Relaxed structures from a DFT study of an O dangling bond (backed by two Hf) near the interface of amorphous HfO2 on monolayer WSe2

They can include metastable forms and reference structures, such as a clean host or a free molecule. Learned potentials proposed many of the starting structures, and made any amorphous part.

A reaction's end (H10Hf50O104Se32W16), relaxed in HSE06+D3(BJ):
212
Lattice="13.1978 0 0 0 11.4296 0 0 0 20.1295" pbc="T T T"
Se 8.674 0.644 1.534
Se 6.992 3.493 1.531
Se 10.34 3.488 1.538
Se 8.66 6.378 1.521
Se 10.33 9.229 1.547
Se 2.039 0.632 1.612
Se 11.975 0.647 1.573
Se 5.33 0.667 1.599
Se 0.408 3.491 1.571
Se 3.67 3.473 1.599
Se 11.978 6.347 1.551
Se 2.04 6.367 1.592
Se 5.304 6.361 1.558
Se 0.416 9.22 1.577
Se 7.016 9.248 1.554
Se 3.666 9.26 1.608
W 11.954 2.547 3.226
W 5.355 2.575 3.229
W 8.669 2.554 3.175
W 0.391 5.398 3.225
W 3.677 5.393 3.222
W 7.006 5.411 3.161
W 10.312 5.404 3.176
W 11.962 8.25 3.204
W 2.05 8.271 3.249
W 5.345 8.291 3.188
W 8.663 8.276 3.178
W 7.025 11.146 3.204
W 10.313 11.131 3.207
W 2.033 2.536 3.255
W 0.397 11.112 3.256
W 3.695 11.133 3.27
Se 7.046 3.528 4.824
Se 10.29 3.517 4.848
Se 5.359 6.369 4.801
Se 8.653 6.359 4.809
Se 7.014 9.225 4.838
Se 10.307 9.207 4.834
Se 2.037 0.638 4.922
Se 11.938 0.648 4.889
Se 5.392 0.677 4.89
Se 8.669 0.667 4.855
Se 0.381 3.509 4.893
Se 3.684 3.501 4.883
Se 2.029 6.35 4.873
Se 11.931 6.351 4.866
Se 0.386 9.199 4.897
Se 3.719 9.209 4.897
H 5.792 6.665 7.053
H 2.807 5.724 7.167
O 5.442 3.441 7.265
H 8.47 6.945 7.364
H 9.782 9.697 7.396
H 0.349 0.348 7.551
O 3.519 6.098 7.694
O 0.11 10.853 7.715
O 0.939 2.092 7.781
O 10.974 2.491 7.85
O 6.106 6.317 7.896
H 10.109 10.174 7.886
O 8.384 7.655 8.008
Hf 5.955 1.737 8.098
O 2.807 9.398 8.197
O 4.016 0.974 8.278
O 7.959 1.356 8.458
O 13.081 5.045 8.492
Hf 12.683 3.171 8.63
O 1.046 7.67 8.562
Hf 4.979 4.713 8.727
O 11.95 8.621 8.931
O 6.019 11.158 8.942
O 10.674 6.394 9.031
Hf 2.39 1.901 9.091
Hf 2.996 7.533 9.114
Hf 0.653 9.648 9.115
O 3.158 3.811 9.152
Hf 10.006 8.262 9.297
O 5 8.545 9.318
Hf 4.068 10.491 9.284
Hf 9.918 2.038 9.385
Hf 6.819 7.483 9.481
O 8.757 3.755 9.615
Hf 12.733 6.694 9.57
O 5.801 2.912 9.702
O 8.106 9.206 9.827
O 9.859 11.26 9.769
O 2.099 11.407 9.814
Hf 7.795 11.235 9.882
O 0.829 2.924 10.242
O 6.48 5.478 10.191
O 4.09 6.078 10.205
O 11.749 1.347 10.308
O 11.281 3.645 10.336
Hf 9.908 5.197 10.594
O 1.64 6.234 10.624
O 2.251 9.04 10.629
O 8.785 7.045 10.726
O 13.047 10.575 10.927
Hf 7.279 3.341 11.03
Hf 2.344 4.35 11.021
O 8.343 1.466 11.092
O 3.174 2.13 11.123
O 13.121 8.017 11.207
O 10.479 8.99 11.213
O 4.294 10.768 11.348
O 11.554 6.081 11.396
Hf 11.158 11.111 11.369
O 6.377 7.854 11.569
O 7.074 10.5 11.692
Hf 12.627 2.635 11.823
Hf 1.677 10.985 11.839
Hf 5.219 6.079 11.9
O 8.827 4.36 12.112
Hf 1.717 7.731 12.136
Hf 8.451 8.753 12.066
O 6.267 1.916 12.308
Hf 4.371 1.282 12.42
O 0.861 4.215 12.401
O 3.751 4.702 12.388
O 6.313 4.449 12.54
O 3.818 7.811 12.471
Hf 5.276 9.37 12.607
O 0.745 1.234 12.666
Hf 11.695 7.653 12.665
O 11.257 1.23 12.77
O 9.368 10.671 12.892
Hf 7.626 0.532 13.125
O 1.356 9.484 13.177
O 2.932 0.171 13.347
O 11.755 3.701 13.343
O 9.738 8.066 13.515
O 0.438 7.045 13.582
O 5.591 11.295 13.617
O 7.14 8.929 13.693
O 11.918 9.512 13.688
O 8.556 2.258 13.787
Hf 7.851 4.235 13.933
O 3.678 2.478 13.981
Hf 13.194 5.03 14.132
O 7.986 6.229 14.116
O 5.24 6.319 14.066
O 11.424 6.197 14.153
Hf 10.52 2.394 14.271
Hf 4.302 4.354 14.423
Hf 1.866 1.54 14.464
O 2.724 5.588 14.624
O 4.807 9.003 14.633
O 0.66 3.114 14.848
Hf 10.245 10.027 14.784
O 6.253 3.878 15.087
O 9.598 4.256 15.15
Hf 6.637 7.546 15.091
Hf 0.345 9.41 15.081
O 7.678 11.368 15.111
Hf 9.746 6.497 15.175
O 10.205 0.648 15.315
Hf 3.51 7.288 15.27
O 1.228 11.246 15.452
Hf 5.626 10.745 15.562
O 2.065 8.59 15.782
O 10.181 8.35 15.951
O 11.929 10.322 16.032
O 11.488 2.593 16.119
O 13.133 5.181 16.152
O 7.955 6.877 16.448
O 5.201 7.103 16.418
O 2.28 2.082 16.478
O 4.238 3.962 16.527
O 6.669 9.363 16.599
O 6.073 1.14 16.652
O 12.916 8.015 16.821
O 4.018 11.086 16.817
Hf 8.302 0.776 16.939
O 8.131 2.854 16.886
Hf 0.231 3.221 16.91
Hf 6.2 3.396 17.08
O 10.182 5.83 17.106
O 2.965 6.604 17.098
Hf 11.392 0.576 17.151
O 9.606 10.604 17.174
Hf 10.088 3.721 17.283
Hf 1.946 0.162 17.413
O 0.078 1.193 17.602
Hf 1.687 8.017 17.84
Hf 10.773 8.917 17.816
Hf 12.38 6.139 17.898
O 9.961 1.681 18.005
O 6.455 5.146 18.043
Hf 3.216 3.121 18.081
O 11.899 4.111 18.171
Hf 4.741 6.488 18.242
Hf 8.165 6.433 18.324
O 1.385 9.962 18.307
Hf 5.088 0.507 18.425
O 1.425 3.776 18.363
O 7.31 0.05 18.543
O 8.861 8.376 18.621
Hf 7.072 9.432 18.555
O 5.229 2.579 18.662
O 11.743 10.542 18.71
O 3.12 1.139 18.787
O 8.993 4.574 18.942
O 0.798 6.63 18.881
O 11.271 7.413 18.926
O 6.463 7.496 18.918
O 3.61 8.093 18.946
H 12.689 10.41 18.893
O 3.634 4.97 19.143
H 2.716 5.282 19.233
H 4.113 8.921 19.161
O 5.263 10.096 19.169
H 8.467 3.996 19.503

A reaction's end (H10Hf50O104Se32W16), relaxed in HSE06+D3(BJ):
212
Lattice="13.1978 0 0 0 11.4296 0 0 0 20.1295" pbc="T T T"
Se 8.671 0.672 1.54
Se 6.984 3.523 1.532
Se 10.338 3.52 1.544
Se 8.657 6.408 1.531
Se 2.03 0.66 1.618
Se 5.324 0.692 1.601
Se 11.968 0.673 1.583
Se 0.401 3.52 1.58
Se 3.662 3.499 1.605
Se 2.031 6.394 1.598
Se 5.296 6.386 1.56
Se 11.971 6.38 1.563
Se 0.404 9.247 1.588
Se 3.655 9.286 1.609
Se 7.014 9.272 1.561
Se 10.325 9.257 1.561
W 5.349 2.602 3.232
W 8.663 2.588 3.175
W 11.947 2.575 3.234
W 0.384 5.427 3.235
W 3.67 5.42 3.226
W 6.999 5.439 3.165
W 10.307 5.432 3.186
W 5.336 8.316 3.188
W 8.661 8.306 3.193
W 11.952 8.281 3.221
W 7.018 11.173 3.208
W 10.307 11.157 3.219
W 2.027 2.563 3.262
W 2.042 8.298 3.254
W 0.391 11.14 3.264
W 3.689 11.16 3.272
Se 7.038 3.557 4.826
Se 5.351 6.397 4.805
Se 8.645 6.385 4.818
Se 6.999 9.25 4.839
Se 2.034 0.664 4.927
Se 5.386 0.703 4.893
Se 8.66 0.707 4.851
Se 11.932 0.677 4.899
Se 0.375 3.536 4.901
Se 3.68 3.527 4.888
Se 10.282 3.544 4.855
Se 2.025 6.378 4.88
Se 11.925 6.378 4.878
Se 0.383 9.227 4.906
Se 3.713 9.236 4.899
Se 10.301 9.241 4.864
H 5.804 6.662 7.054
H 2.818 5.721 7.163
O 5.447 3.436 7.266
H 8.484 6.989 7.345
H 8.47 10.003 7.353
H 8.827 10.661 7.37
H 0.367 0.347 7.544
O 3.526 6.094 7.696
O 0.137 10.85 7.706
O 0.945 2.088 7.777
O 10.979 2.492 7.842
O 6.12 6.312 7.895
O 8.398 7.68 8.009
Hf 5.959 1.735 8.102
O 2.821 9.387 8.197
O 4.023 0.967 8.283
O 7.961 1.37 8.467
O 13.09 5.041 8.489
Hf 12.69 3.167 8.624
O 1.045 7.67 8.559
Hf 4.984 4.709 8.728
O 11.935 8.625 8.917
O 6.029 11.146 8.931
O 10.68 6.381 9.041
Hf 2.394 1.892 9.09
Hf 2.998 7.527 9.115
Hf 0.652 9.646 9.111
O 3.163 3.803 9.15
Hf 10.008 8.239 9.322
O 5.01 8.535 9.326
Hf 4.077 10.484 9.282
Hf 9.924 2.024 9.373
Hf 6.821 7.472 9.489
O 8.769 3.743 9.62
Hf 12.739 6.687 9.567
O 5.805 2.911 9.705
O 9.868 11.225 9.742
O 2.103 11.398 9.814
O 8.111 9.178 9.861
Hf 7.809 11.215 9.867
O 0.833 2.913 10.238
O 6.485 5.473 10.19
O 4.094 6.07 10.206
O 11.746 1.333 10.297
O 11.295 3.633 10.333
Hf 9.921 5.178 10.606
O 1.642 6.226 10.618
O 2.252 9.032 10.627
O 8.8 7.023 10.738
O 13.047 10.568 10.923
Hf 7.29 3.322 11.029
Hf 2.349 4.34 11.019
O 8.357 1.442 11.088
O 3.178 2.124 11.122
O 13.123 8.011 11.201
O 10.489 8.974 11.226
O 4.298 10.76 11.345
O 11.569 6.067 11.399
Hf 11.156 11.101 11.355
O 6.383 7.839 11.577
O 7.077 10.491 11.685
Hf 12.629 2.622 11.818
Hf 1.679 10.972 11.839
Hf 5.224 6.065 11.902
O 8.836 4.343 12.117
Hf 1.72 7.722 12.133
Hf 8.452 8.744 12.075
O 6.274 1.9 12.3
Hf 4.375 1.274 12.419
O 0.866 4.201 12.396
O 3.754 4.691 12.388
O 6.322 4.436 12.534
O 3.82 7.803 12.47
Hf 5.279 9.362 12.604
O 0.748 1.221 12.663
Hf 11.702 7.642 12.666
O 11.257 1.219 12.76
O 9.371 10.656 12.891
Hf 7.63 0.518 13.121
O 1.359 9.471 13.176
O 2.935 0.161 13.344
O 11.756 3.689 13.336
O 9.743 8.059 13.526
O 0.441 7.03 13.575
O 5.593 11.285 13.613
O 7.145 8.927 13.697
O 11.927 9.495 13.697
O 8.556 2.247 13.786
Hf 7.852 4.224 13.935
O 3.681 2.468 13.98
Hf 13.195 5.017 14.126
O 7.987 6.22 14.117
O 5.243 6.307 14.066
O 11.425 6.186 14.153
Hf 10.521 2.381 14.265
Hf 4.298 4.345 14.425
Hf 1.867 1.529 14.462
O 2.724 5.582 14.622
O 4.813 8.994 14.63
O 0.66 3.102 14.843
Hf 10.254 10.011 14.784
O 6.25 3.869 15.085
O 9.6 4.247 15.148
Hf 6.638 7.539 15.09
Hf 0.35 9.397 15.09
O 7.674 11.367 15.111
Hf 9.748 6.489 15.175
O 10.215 0.633 15.305
Hf 3.515 7.282 15.267
O 1.228 11.24 15.452
Hf 5.625 10.74 15.561
O 2.084 8.595 15.78
O 10.188 8.339 15.96
O 11.931 10.308 16.043
O 11.487 2.584 16.115
O 13.137 5.169 16.144
O 7.957 6.877 16.449
O 5.204 7.099 16.418
O 2.279 2.077 16.477
O 4.236 3.958 16.527
O 6.665 9.362 16.603
O 6.07 1.138 16.652
O 12.946 7.997 16.798
O 4.018 11.082 16.817
Hf 8.296 0.772 16.939
O 8.129 2.851 16.885
Hf 0.23 3.213 16.906
Hf 11.391 0.569 17.147
Hf 6.197 3.39 17.079
O 10.181 5.823 17.105
O 2.968 6.596 17.095
O 9.597 10.602 17.173
Hf 10.089 3.715 17.28
Hf 1.944 0.157 17.413
O 0.076 1.186 17.601
Hf 1.691 8.011 17.835
Hf 10.751 8.919 17.827
Hf 12.385 6.138 17.884
O 9.959 1.676 18
O 6.454 5.142 18.041
Hf 3.212 3.116 18.081
O 11.9 4.109 18.163
Hf 4.739 6.482 18.241
Hf 8.161 6.427 18.324
O 1.383 9.955 18.305
Hf 5.084 0.504 18.425
O 1.421 3.769 18.362
O 7.305 0.048 18.544
O 8.856 8.374 18.63
Hf 7.064 9.43 18.56
O 5.226 2.576 18.662
O 11.733 10.542 18.715
O 3.117 1.135 18.788
O 8.992 4.572 18.941
O 0.798 6.623 18.875
O 11.279 7.412 18.916
O 6.462 7.491 18.919
O 3.612 8.086 18.949
H 12.678 10.406 18.899
O 3.63 4.967 19.142
H 2.712 5.28 19.232
H 4.112 8.914 19.166
O 5.258 10.094 19.174
H 8.468 3.994 19.503
